Relaxed crystal structures

CuAl2SbSe2 (Cmc21), relaxed in r2SCAN:
{"group": "Cmc2_1", "cell": {"a": 4.07, "b": 21.108, "c": 6.734}, "sites": [["Cu", "4a", 0, 0.0562, 0], ["Al", "4a", 0, 0.3956, -0.0059], ["Al", "4a", 0, 0.7128, -0.0529], ["Se", "4a", 0, 0.0522, 0.3651], ["Se", "4a", 0, 0.3975, 0.3542], ["Sb", "4a", 0, 0.7188, 0.3354]]}

CuAlSi2As4 (Pc), relaxed in r2SCAN:
{"group": "Pc", "cell": {"a": 6.718, "b": 7.862, "c": 6.741, "beta": 108.49}, "sites": [["Cu", "2a", 0, 0.1247, 0], ["Si", "2a", -0.0122, 0.6299, 0.0044], ["Si", "2a", 0.5207, 0.1209, 0.5032], ["Al", "2a", 0.5081, 0.631, 0.5079], ["As", "2a", 0.3717, 0.1142, 0.1313], ["As", "2a", 0.367, 0.6336, 0.118], ["As", "2a", 0.8856, 0.1207, 0.6332], ["As", "2a", 0.8924, 0.6266, 0.6334]]}

CuHgSi3As5 (P1), relaxed in r2SCAN:
{"group": "P1", "cell": {"a": 6.892, "b": 6.796, "c": 5.629, "alpha": 65.45, "beta": 65.89, "gamma": 79.21}, "sites": [["Hg", "1a", 0, 0, 0], ["Cu", "1a", 0.1978, 0.5882, 0.589], ["Si", "1a", 0.3935, 0.2017, 0.1914], ["Si", "1a", 0.5848, 0.7942, 0.7729], ["Si", "1a", 0.7854, 0.4046, 0.3902], ["As", "1a", 0.0984, 0.327, 0.053], ["As", "1a", 0.3037, 0.8901, 0.6085], ["As", "1a", 0.4881, 0.5041, 0.2353], ["As", "1a", 0.6722, 0.099, 0.8265], ["As", "1a", 0.8887, 0.6708, 0.4779]]}
